Relaxed structures: Cu(111) on N-ended Ta2N(11−21) (ε-Fe2N structure)

The metal film is strained to fit the substrate, and the learned potential PET-MAD placed it. DFT then relaxed the substrate's upper half and the film's two nearest planes, with the rest of the film rigid.

The substrate's slab alone (24 N and 48 Ta atoms), relaxed in r2SCAN+rVV10:
72
Lattice="-5.7922 7.0747 0 -8.6411 -7.0747 0 0 0 26.9873" pbc="T T F"
N -6.779 -5.5 5.519
N -8.677 -3.132 5.5
N -5.354 1.575 5.519
N -7.253 3.943 5.5
Ta -8.921 -5.29 5.663
Ta -10.752 -2.985 5.674
Ta -12.839 -0.51 5.656
Ta -5.622 -0.51 5.656
Ta -7.496 1.785 5.663
Ta -9.327 4.09 5.674
Ta -6.596 -3.421 5.948
Ta -8.438 -1.02 5.875
Ta -10.44 1.327 5.938
Ta -3.223 1.327 5.938
Ta -5.172 3.654 5.948
Ta -7.014 6.055 5.875
N -12.303 -2.165 6.831
N -5.086 -2.165 6.831
Ta -6.912 -5.645 7.822
Ta -10.763 -0.922 7.803
Ta -3.546 -0.922 7.803
Ta -5.487 1.429 7.822
Ta -8.816 -3.296 7.852
Ta -7.391 3.779 7.852
N -8.65 -1.154 7.96
N -1.433 -1.154 7.96
Ta -4.582 -3.743 8.212
Ta -6.543 -1.389 8.199
Ta -8.465 0.986 8.215
Ta -1.248 0.986 8.215
Ta -3.157 3.332 8.212
Ta -5.119 5.686 8.199
N -8.388 -4.898 9.187
N -12.249 -0.181 9.187
N -5.033 -0.181 9.187
N -6.963 2.177 9.187
Ta -8.796 -1.3 10.134
Ta -10.774 1.079 10.131
Ta -3.557 1.079 10.131
Ta -7.371 5.775 10.134
Ta -6.922 -3.677 10.175
Ta -5.498 3.397 10.175
N -4.801 -3.883 10.395
N -3.377 3.191 10.395
Ta -11.806 -1.785 10.522
Ta -4.59 -1.785 10.522
Ta -13.756 0.546 10.533
Ta -6.539 0.546 10.533
Ta -9.88 -4.183 10.589
Ta -8.455 2.891 10.589
N -10.259 -0.491 11.439
N -3.042 -0.491 11.439
Ta -8.798 0.682 12.457
Ta -1.582 0.682 12.457
Ta -10.757 2.986 12.517
Ta -3.54 2.986 12.517
Ta -6.88 -1.68 12.587
Ta -5.456 5.395 12.587
Ta -7.863 -4.51 12.67
Ta -9.841 -2.197 12.656
Ta -6.438 2.565 12.67
Ta -8.416 4.878 12.656
N -8.11 -6.639 12.829
Ta -11.785 0.199 12.766
Ta -4.568 0.199 12.766
N -6.685 0.436 12.829
N -12 -1.968 12.854
N -4.783 -1.968 12.854
N -8.212 -2.793 13.6
N -10.312 1.35 13.597
N -3.096 1.35 13.597
N -6.787 4.282 13.6

The strained film alone (76 Cu atoms), relaxed in r2SCAN+rVV10:
76
Lattice="-5.7922 7.0747 0 -8.6411 -7.0747 0 0 0 26.9873" pbc="T T F"
Cu -8.82 -4.255 15.729
Cu -6.696 -3.137 15.729
Cu -10.799 -2.765 15.729
Cu -4.572 -2.02 15.729
Cu -8.675 -1.648 15.729
Cu -12.778 -1.276 15.729
Cu -2.448 -0.903 15.729
Cu -6.551 -0.531 15.729
Cu -10.654 -0.159 15.729
Cu -0.324 0.214 15.729
Cu -4.427 0.586 15.729
Cu -8.53 0.958 15.729
Cu -12.633 1.331 15.729
Cu -2.303 1.703 15.729
Cu -6.406 2.075 15.729
Cu -10.509 2.448 15.729
Cu -4.282 3.192 15.729
Cu -8.385 3.565 15.729
Cu -6.261 4.682 15.729
Cu -9.45 -5.546 17.783
Cu -7.326 -4.429 17.783
Cu -5.202 -3.312 17.783
Cu -9.305 -2.939 17.783
Cu -3.077 -2.195 17.783
Cu -7.181 -1.822 17.783
Cu -11.284 -1.45 17.783
Cu -5.057 -0.705 17.783
Cu -9.16 -0.333 17.783
Cu -13.263 0.04 17.783
Cu -2.933 0.412 17.783
Cu -7.036 0.784 17.783
Cu -11.139 1.157 17.783
Cu -4.912 1.901 17.783
Cu -9.015 2.274 17.783
Cu -2.788 3.018 17.783
Cu -6.891 3.391 17.783
Cu -4.767 4.508 17.783
Cu -6.746 5.997 17.783
Cu -7.96 -5.715 19.846
Cu -5.836 -4.598 19.846
Cu -9.939 -4.225 19.846
Cu -7.815 -3.108 19.846
Cu -11.919 -2.736 19.846
Cu -5.691 -1.991 19.846
Cu -9.794 -1.619 19.846
Cu -3.567 -0.874 19.846
Cu -7.67 -0.502 19.846
Cu -11.774 -0.129 19.846
Cu -1.443 0.243 19.846
Cu -5.546 0.615 19.846
Cu -9.65 0.988 19.846
Cu -3.422 1.732 19.846
Cu -7.525 2.105 19.846
Cu -5.401 3.222 19.846
Cu -9.505 3.594 19.846
Cu -7.38 4.711 19.846
Cu -5.256 5.828 19.846
Cu -8.717 -6.956 21.902
Cu -8.572 -4.349 21.902
Cu -6.448 -3.232 21.902
Cu -10.551 -2.86 21.902
Cu -4.324 -2.115 21.902
Cu -8.427 -1.743 21.902
Cu -12.53 -1.371 21.902
Cu -2.2 -0.998 21.902
Cu -6.303 -0.626 21.902
Cu -10.406 -0.254 21.902
Cu -4.179 0.491 21.902
Cu -8.282 0.864 21.902
Cu -12.385 1.236 21.902
Cu -2.055 1.608 21.902
Cu -6.158 1.981 21.902
Cu -10.261 2.353 21.902
Cu -4.034 3.098 21.902
Cu -8.137 3.47 21.902
Cu -6.013 4.587 21.902
